Relaxed surfaces of BaMnTeO6 (P312)

Miller indices refer to the conventional cell with roughly a = 5.2 Å, c = 5.9 Å. A slab's termination, or an adsorbate's site, needn't be the most stable one. Unless it was free, the lattice is the bulk crystal's, which may come from another functional.

A (10-11) slab (6 Ba, 6 Mn, 36 O and 6 Te atoms, net moment 0.1 μB), relaxed in r2SCAN with the first 18 atoms held:
54
Lattice="7.7474 0 0 3.3684 9.6457 0 0 0 25.0639" pbc="T T F"
O 1.974 4.098 11.423
O 3.658 8.921 11.423
O 6.784 4.068 11.493
O 8.468 8.891 11.493
Te 6.568 0.412 11.958
Te 8.253 5.235 11.958
O 5.369 1.887 12.305
O 7.053 6.71 12.305
Ba 2.695 1.764 12.545
Ba 4.379 6.587 12.545
O 7.768 1.673 12.798
O 9.452 6.495 12.798
Mn 6.568 3.117 13.132
Mn 8.253 7.94 13.132
O 5.119 4.247 13.641
O 8.018 4.26 13.61
O 6.803 9.07 13.641
O 9.702 9.083 13.61
O 3.7 1.015 7.77
O 5.398 5.827 7.785
O 0.846 0.724 7.975
O 2.535 5.543 7.971
Te 2.285 1.818 8.592
Te 3.974 6.641 8.587
O 8.842 3.335 8.695
O 10.525 8.157 8.702
Ba 6.118 3.353 9.091
Ba 7.804 8.176 9.092
O 3.439 3.16 9.376
O 5.124 7.985 9.375
Mn 2.21 4.602 9.617
Mn 3.893 9.422 9.618
O 6.811 0.913 10.064
O 8.497 5.736 10.063
O 2.008 0.856 10.182
O 3.693 5.68 10.18
O 3.417 2.582 14.857
O 6.333 2.567 14.924
O 5.101 7.404 14.857
O 8.017 7.39 14.923
Te 4.871 3.752 15.503
Te 6.555 8.575 15.503
O 1.905 0.369 15.651
O 3.59 5.192 15.651
Ba 7.04 0.2 16.182
Ba 8.725 5.022 16.182
O 4.329 0.198 16.311
O 6.013 5.02 16.31
Mn 2.998 1.745 16.416
Mn 4.683 6.568 16.415
O 1.656 2.588 17.005
O 3.34 7.411 17.004
O 4.437 2.795 17.084
O 6.121 7.618 17.083

A (0001) slab (4 Ba, 4 Mn, 24 O and 4 Te atoms), relaxed in r2SCAN:
36
Lattice="5.1085 0 0 0 8.8482 0 0 0 27.4492" pbc="T T F"
Ba 5.077 0.013 8.34
O 3.068 0.002 9.693
O 3.573 2.675 9.714
O 0.607 4.375 9.741
O 3.549 6.209 9.671
O 1.004 7.162 9.721
O 0.962 1.688 9.768
Mn 5.091 2.973 10.799
Te 5.102 5.861 10.762
Mn 2.569 7.348 10.804
Te 2.558 1.512 10.852
O 4.143 1.709 11.916
O 1.549 2.748 11.909
O 4.481 4.406 11.876
O 1.588 6.12 11.852
O 4.128 7.149 11.86
O 1.982 8.836 11.887
Ba 0.008 0.001 13.723
Ba 2.546 4.425 13.726
O 3.52 6.133 15.533
O 1.005 7.172 15.541
O 0.967 1.696 15.598
O 3.535 2.725 15.59
O 0.572 4.412 15.563
O 3.181 8.83 15.573
Mn 5.094 2.924 16.645
Te 5.105 5.936 16.597
Mn 2.572 7.398 16.65
Te 2.561 1.437 16.688
O 1.55 2.738 17.729
O 1.593 6.112 17.681
O 4.09 7.099 17.736
O 1.947 8.799 17.708
O 4.114 1.784 17.778
O 4.595 4.426 17.757
Ba 2.586 4.437 19.11

A (2-1-12) slab (6 Ba, 6 Mn, 36 O and 6 Te atoms), relaxed in r2SCAN:
54
Lattice="7.7474 0 0 0 8.8482 0 0 0 25.9395" pbc="T T F"
O 7.343 8.812 7.728
O 1.944 6.289 7.871
O 2.181 2.404 8.191
O 7.058 2.659 8.239
Ba 4.416 0.062 8.292
O 6.833 6.167 8.282
Te 0.583 7.362 8.426
Mn 0.793 1.484 8.48
O 1.839 8.786 8.85
O 5.372 4.423 9.809
Ba 2.696 4.381 9.875
O 5.177 1.676 10.09
Te 6.617 2.975 10.064
Mn 6.517 5.893 10.118
O 5.07 7.155 10.106
O 0.406 1.762 10.238
O 0.231 7.123 10.268
O 0.02 4.485 10.413
O 3.671 0.063 11.724
Mn 4.91 1.49 11.999
O 6.347 2.713 11.963
O 3.501 2.775 12.002
O 6.243 6.102 11.992
Te 4.826 7.396 12.029
Ba 1.008 0.004 12.124
O 3.361 6.136 12.057
O 6.07 0.009 12.254
O 2.015 4.433 13.685
Ba 7.077 4.429 13.814
O 1.841 1.678 13.947
O 4.723 1.711 13.882
Te 3.258 2.972 13.91
Mn 3.174 5.914 13.94
O 4.584 7.199 13.937
O 1.737 7.137 13.976
O 4.413 4.487 14.216
O 0.316 0.061 15.525
O 0.104 2.699 15.67
O 7.68 6.184 15.701
Mn 1.566 1.469 15.821
O 3.013 2.731 15.833
O 2.909 6.1 15.849
Te 1.468 7.399 15.875
O 2.712 -0.001 16.13
Ba 5.388 8.805 16.064
O 6.244 4.363 17.088
Te 7.499 2.938 17.512
Mn 7.29 5.908 17.459
Ba 3.667 4.485 17.647
O 1.249 1.743 17.657
O 5.903 6.829 17.748
O 1.025 7.083 17.7
O 6.138 1.866 18.067
O 0.74 4.388 18.21

A (11-22) slab (6 Ba, 6 Mn, 36 O and 6 Te atoms), relaxed in r2SCAN:
54
Lattice="7.7474 0 0 0 8.8482 0 0 0 27.7094" pbc="T T F"
O 3.861 0.033 8.085
O 2.05 6.809 8.729
O 1.978 1.908 8.912
Ba 0.05 0.08 9.207
Te 3.676 7.432 9.3
Mn 3.552 1.44 9.357
O 5.569 7.163 9.436
O 5.566 1.618 9.538
O 6.019 4.434 9.765
O 3.232 0.014 10.501
O 3.679 2.825 10.621
Ba 1.543 4.384 10.629
O 3.733 6.042 10.631
Te 5.592 2.937 10.914
Mn 5.608 5.874 10.925
O 7.437 6.204 11.348
O 7.445 2.641 11.401
O 7.617 0.028 11.757
O 5.313 4.457 12.083
O 5.407 1.753 12.45
O 5.402 7.113 12.39
Mn 7.224 1.476 12.921
Te 7.241 7.374 12.907
Ba 3.487 0.011 13.131
O 1.318 1.636 13.401
O 1.35 7.18 13.392
O 1.635 4.431 13.624
O 6.787 0.007 14.084
O 7.073 2.757 14.315
O 7.104 6.06 14.306
Ba 4.935 4.435 14.577
Te 1.181 2.95 14.801
Mn 1.198 5.9 14.787
O 3.021 2.689 15.318
O 3.015 6.177 15.258
O 3.109 0.033 15.625
O 0.805 4.452 15.951
O 0.977 7.065 16.306
O 0.985 1.78 16.36
Mn 2.814 1.45 16.783
Te 2.829 7.361 16.794
O 4.689 1.617 17.077
O 4.743 7.25 17.087
Ba 6.879 8.808 17.08
O 5.191 4.438 17.208
O 2.402 0.009 17.943
O 2.855 6.042 18.17
O 2.853 2.739 18.272
Te 4.746 3.008 18.408
Mn 4.87 5.864 18.351
Ba 0.625 4.504 18.5
O 6.443 6.332 18.796
O 6.372 2.385 18.979
O 4.561 4.457 19.623
